Relaxed crystal structures

Ni2CuC2 (R-3m), relaxed in r2SCAN:
{"group": "R-3m", "cell": {"a": 2.444, "c": 33.824}, "sites": [["Ni", "6c", 0, 0, 0.3945], ["Cu", "3a", 0, 0, 0], ["C", "6c", 0, 0, 0.1667]]}

Ni2CuC2 (P-3m1), relaxed in r2SCAN:
{"group": "P-3m1", "cell": {"a": 2.492, "c": 8.535}, "sites": [["Cu", "1a", 0, 0, 0], ["Ni", "2d", "1/3", "2/3", 0.2381], ["C", "2d", "1/3", "2/3", 0.491]]}

Ni2CuC2 (P-3m1), relaxed in r2SCAN:
{"group": "P-3m1", "cell": {"a": 2.458, "c": 20.695}, "sites": [["Ni", "2d", "1/3", "2/3", 0.0482], ["Ni", "2c", 0, 0, 0.1448], ["Cu", "2d", "2/3", "1/3", 0.2441], ["C", "2d", "2/3", "1/3", 0.4147], ["C", "2c", 0, 0, 0.4147]]}

Ni2CuC2 (P-3m1), relaxed in r2SCAN:
{"group": "P-3m1", "cell": {"a": 3.22, "c": 5.235}, "sites": [["Cu", "1a", 0, 0, 0], ["C", "2d", "1/3", "2/3", 0.2691], ["Ni", "2d", "2/3", "1/3", 0.3486]]}

Ni3C2 (P-3m1), relaxed in r2SCAN:
{"group": "P-3m1", "cell": {"a": 3.171, "c": 5.093}, "sites": [["Ni", "1a", 0, 0, 0], ["C", "2d", "1/3", "2/3", 0.2475], ["Ni", "2d", "2/3", "1/3", 0.3439]]}

Ni2CuC2 (P4/mbm), relaxed in r2SCAN:
{"group": "P4/mbm", "cell": {"a": 5.468, "c": 2.998}, "sites": [["Cu", "2a", 0, 0, 0], ["Ni", "4h", 0.2564, 0.7564, 0.5], ["C", "4g", 0.4101, 0.9101, 0]]}

NiC (P4/mbm), relaxed in r2SCAN:
{"group": "P4/mbm", "cell": {"a": 5.27, "c": 2.659}, "sites": [["Ni", "4h", 0.2327, 0.7327, 0.5], ["C", "4g", 0.4078, 0.9078, 0]]}

Ni2CuC2 (P-3m1), relaxed in r2SCAN:
{"group": "P-3m1", "cell": {"a": 2.464, "c": 117.196}, "sites": [["Ni", "2d", "1/3", "2/3", 0.0086], ["Ni", "2c", 0, 0, 0.0257], ["Ni", "2d", "2/3", "1/3", 0.0428], ["Ni", "2d", "1/3", "2/3", 0.0599], ["Ni", "2c", 0, 0, 0.077], ["Ni", "2d", "2/3", "1/3", 0.0941], ["Ni", "2d", "1/3", "2/3", 0.1112], ["Ni", "2c", 0, 0, 0.1283], ["Ni", "2d", "2/3", "1/3", 0.1455], ["Ni", "2d", "1/3", "2/3", 0.1626], ["Ni", "2c", 0, 0, 0.1797], ["Ni", "2d", "2/3", "1/3", 0.1967], ["Cu", "2d", "1/3", "2/3", 0.2143], ["Cu", "2c", 0, 0, 0.2323], ["Cu", "2d", "2/3", "1/3", 0.2502], ["Cu", "2d", "1/3", "2/3", 0.2681], ["Cu", "2c", 0, 0, 0.286], ["Cu", "2d", "2/3", "1/3", 0.3038], ["C", "2c", 0, 0, 0.3342], ["C", "2d", "2/3", "1/3", 0.3342], ["C", "2c", 0, 0, 0.3644], ["C", "2d", "1/3", "2/3", 0.3644], ["C", "2c", 0, 0, 0.3945], ["C", "2d", "2/3", "1/3", 0.3945], ["C", "2c", 0, 0, 0.4247], ["C", "2d", "1/3", "2/3", 0.4247], ["C", "2c", 0, 0, 0.4548], ["C", "2d", "2/3", "1/3", 0.4548], ["C", "2c", 0, 0, 0.4849], ["C", "2d", "1/3", "2/3", 0.4849]]}

Ni2CuC2 (R-3m), relaxed in r2SCAN:
{"group": "R-3m", "cell": {"a": 2.49, "c": 53.411}, "sites": [["Cu", "6c", 0, 0, 0.3529], ["Ni", "6c", 0, 0, 0.0582], ["Ni", "6c", 0, 0, 0.2383], ["C", "6c", 0, 0, 0.1983], ["C", "6c", 0, 0, 0.4683]]}

Ni2CuC2 (P-3m1), relaxed in r2SCAN:
{"group": "P-3m1", "cell": {"a": 2.485, "c": 17.913}, "sites": [["Cu", "2d", "1/3", "2/3", 0.0583], ["Ni", "2c", 0, 0, 0.1738], ["Ni", "2d", "2/3", "1/3", 0.2843], ["C", "2d", "2/3", "1/3", 0.4067], ["C", "2c", 0, 0, 0.4066]]}

Ni2CuC2 (P-3m1), relaxed in r2SCAN+rVV10:
{"group": "P-3m1", "cell": {"a": 2.454, "c": 19.928}, "sites": [["Ni", "2d", "1/3", "2/3", 0.0499], ["Ni", "2c", 0, 0, 0.1497], ["Cu", "2d", "2/3", "1/3", 0.2523], ["C", "2d", "2/3", "1/3", 0.4163], ["C", "2c", 0, 0, 0.4163]]}

Ni2CuC2 (R-3m), relaxed in r2SCAN+rVV10:
{"group": "R-3m", "cell": {"a": 2.486, "c": 52.546}, "sites": [["Cu", "6c", 0, 0, 0.3531], ["Ni", "6c", 0, 0, 0.0588], ["Ni", "6c", 0, 0, 0.2373], ["C", "6c", 0, 0, 0.1968], ["C", "6c", 0, 0, 0.4697]]}

Ni2CuC2 (P-3m1), relaxed in r2SCAN:
{"group": "P-3m1", "cell": {"a": 2.461, "c": 40.04}, "sites": [["Ni", "2c", 0, 0, 0.0752], ["Ni", "2d", "1/3", "2/3", 0.0251], ["Ni", "2d", "1/3", "2/3", 0.1751], ["Ni", "2d", "1/3", "2/3", 0.8747], ["Cu", "2c", 0, 0, 0.2266], ["Cu", "2d", "1/3", "2/3", 0.7212], ["C", "2c", 0, 0, 0.4559], ["C", "2d", "1/3", "2/3", 0.3676], ["C", "2d", "1/3", "2/3", 0.5441], ["C", "2d", "1/3", "2/3", 0.6324]]}
